Relaxed crystal structures

Pt2Sn5 (R-3m), relaxed in r2SCAN:
{"group": "R-3m", "cell": {"a": 4.577, "c": 27.576}, "sites": [["Pt", "6c", 0, 0, 0.1021], ["Sn", "3a", 0, 0, 0], ["Sn", "6c", 0, 0, 0.2019], ["Sn", "6c", 0, 0, 0.3939]]}

In4Sn3 (R-3m), relaxed in r2SCAN:
{"group": "R-3m", "cell": {"a": 3.368, "c": 57.371}, "sites": [["Sn", "3a", 0, 0, 0], ["In", "6c", 0, 0, 0.2856], ["Sn", "6c", 0, 0, 0.4283], ["In", "6c", 0, 0, 0.1431]]}

Sn4Sb3 (R-3m), relaxed in r2SCAN:
{"group": "R-3m", "cell": {"a": 4.363, "c": 37.786}, "sites": [["Sb", "3a", 0, 0, 0], ["Sn", "6c", 0, 0, 0.2878], ["Sb", "6c", 0, 0, 0.4309], ["Sn", "6c", 0, 0, 0.1389]]}

Au3Sn4 (R-3m), relaxed in r2SCAN:
{"group": "R-3m", "cell": {"a": 4.556, "c": 28.035}, "sites": [["Au", "3a", 0, 0, 0], ["Au", "6c", 0, 0, 0.1005], ["Sn", "6c", 0, 0, 0.2022], ["Sn", "6c", 0, 0, 0.3783]]}

Cu3Sn4 (R-3m), relaxed in r2SCAN:
{"group": "R-3m", "cell": {"a": 4.294, "c": 26.375}, "sites": [["Cu", "3a", 0, 0, 0], ["Cu", "6c", 0, 0, 0.0946], ["Sn", "6c", 0, 0, 0.2016], ["Sn", "6c", 0, 0, 0.3789]]}

In4Sn3 (R-3m), relaxed in r2SCAN:
{"group": "R-3m", "cell": {"a": 3.232, "c": 62.722}, "sites": [["Sn", "3a", 0, 0, 0], ["In", "6c", 0, 0, 0.0482], ["Sn", "6c", 0, 0, 0.0966], ["In", "6c", 0, 0, 0.1448]]}

Sn4P3 (R-3m), relaxed in PBEsol:
{"group": "R-3m", "cell": {"a": 3.955, "c": 35.055}, "sites": [["P", "3a", 0, 0, 0], ["Sn", "6c", 0, 0, 0.2894], ["P", "6c", 0, 0, 0.4282], ["Sn", "6c", 0, 0, 0.1339]]}

Ag4Sn3 (R-3m), relaxed in PBEsol:
{"group": "R-3m", "cell": {"a": 3.23, "c": 47.409}, "sites": [["Sn", "3a", 0, 0, 0], ["Ag", "6c", 0, 0, 0.2852], ["Sn", "6c", 0, 0, 0.4298], ["Ag", "6c", 0, 0, 0.1444]]}

Cu4Sn3 (R-3m), relaxed in r2SCAN:
{"group": "R-3m", "cell": {"a": 4.215, "c": 25.424}, "sites": [["Sn", "3a", 0, 0, 0], ["Cu", "6c", 0, 0, 0.0987], ["Sn", "6c", 0, 0, 0.2083], ["Cu", "6c", 0, 0, 0.396]]}

Cd4Sn3 (R-3m), relaxed in r2SCAN:
{"group": "R-3m", "cell": {"a": 3.486, "c": 49.894}, "sites": [["Sn", "3a", 0, 0, 0], ["Cd", "6c", 0, 0, 0.2852], ["Sn", "6c", 0, 0, 0.4296], ["Cd", "6c", 0, 0, 0.1444]]}

Hg4Sn3 (R-3m), relaxed in r2SCAN:
{"group": "R-3m", "cell": {"a": 3.816, "c": 43.641}, "sites": [["Sn", "3a", 0, 0, 0], ["Hg", "6c", 0, 0, 0.2855], ["Sn", "6c", 0, 0, 0.4287], ["Hg", "6c", 0, 0, 0.1437]]}

Sn3As4 (R-3m), relaxed in PBEsol:
{"group": "R-3m", "cell": {"a": 4.063, "c": 34.418}, "sites": [["Sn", "3a", 0, 0, 0], ["As", "6c", 0, 0, 0.283], ["Sn", "6c", 0, 0, 0.427], ["As", "6c", 0, 0, 0.1493]]}

Ag3Sn4 (R-3m), relaxed in r2SCAN:
{"group": "R-3m", "cell": {"a": 4.518, "c": 28.66}, "sites": [["Ag", "3a", 0, 0, 0], ["Ag", "6c", 0, 0, 0.0966], ["Sn", "6c", 0, 0, 0.1983], ["Sn", "6c", 0, 0, 0.3786]]}
